Relaxed point defects in Zr5Sn4 (P63/mcm)

Each is one defect in a periodic cell, named by the atoms that it adds and removes. Nearby atoms may have rearranged, and its site needn't be the most stable one. Unless it was free, the lattice is the bulk crystal's, which may come from another functional.

One interstitial O atom (OSn24Zr30), relaxed in r2SCAN with the lattice free:
55
Lattice="-4.396 -7.6499 0 -8.8518 0.0344 0 0 0 -17.9417" pbc="T T T"
Sn -7.821 -7.634 -16.507
Zr -5.632 -5.518 -16.474
Sn -11.524 -4.671 -16.495
Sn -7.098 -2.963 -16.462
Zr -6.373 0.011 -16.451
Zr -10.057 -2.111 -16.432
Sn -4.391 -7.62 -14.96
Zr -8.816 -5.115 -14.986
Zr -4.371 -2.618 -15.015
Zr -6.866 -7.629 -13.461
Sn -10.036 -7.432 -13.461
Zr -3.321 -5.371 -13.461
Sn -6.172 -4.614 -13.461
Sn -10.427 -2.996 -13.461
Zr -7.618 -2.075 -13.461
O -4.035 -1.284 -13.461
Sn -4.391 -7.62 -11.963
Zr -8.816 -5.115 -11.937
Zr -4.371 -2.618 -11.908
Sn -7.098 -2.963 -10.461
Zr -10.057 -2.111 -10.491
Zr -6.373 0.011 -10.472
Sn -7.821 -7.634 -10.416
Zr -5.632 -5.518 -10.449
Sn -11.524 -4.671 -10.428
Zr -8.82 -5.082 -8.954
Sn -8.844 0.019 -8.968
Zr -4.396 -2.541 -8.919
Zr -12.016 -5.488 -7.466
Sn -6.117 -4.677 -7.458
Sn -10.541 -2.939 -7.476
Zr -7.596 -2.122 -7.475
Sn -5.414 0.016 -7.471
Zr -2.461 0.007 -7.464
Zr -8.83 -5.084 -5.981
Zr -4.401 -2.543 -5.976
Sn -8.839 0.022 -5.983
Zr -5.632 -5.517 -4.491
Sn -11.537 -4.659 -4.491
Sn -7.112 -2.959 -4.491
Zr -10.066 -2.111 -4.491
Zr -6.372 0.012 -4.491
Sn -3.422 0.01 -4.491
Zr -8.83 -5.084 -3
Zr -4.401 -2.543 -3.005
Sn -8.839 0.022 -2.998
Zr -12.016 -5.488 -1.515
Sn -6.117 -4.677 -1.523
Sn -10.541 -2.939 -1.505
Zr -7.596 -2.122 -1.506
Sn -5.414 0.016 -1.51
Zr -2.461 0.007 -1.517
Zr -4.396 -2.541 -0.062
Zr -8.82 -5.082 -0.027
Sn -8.844 0.019 -0.014
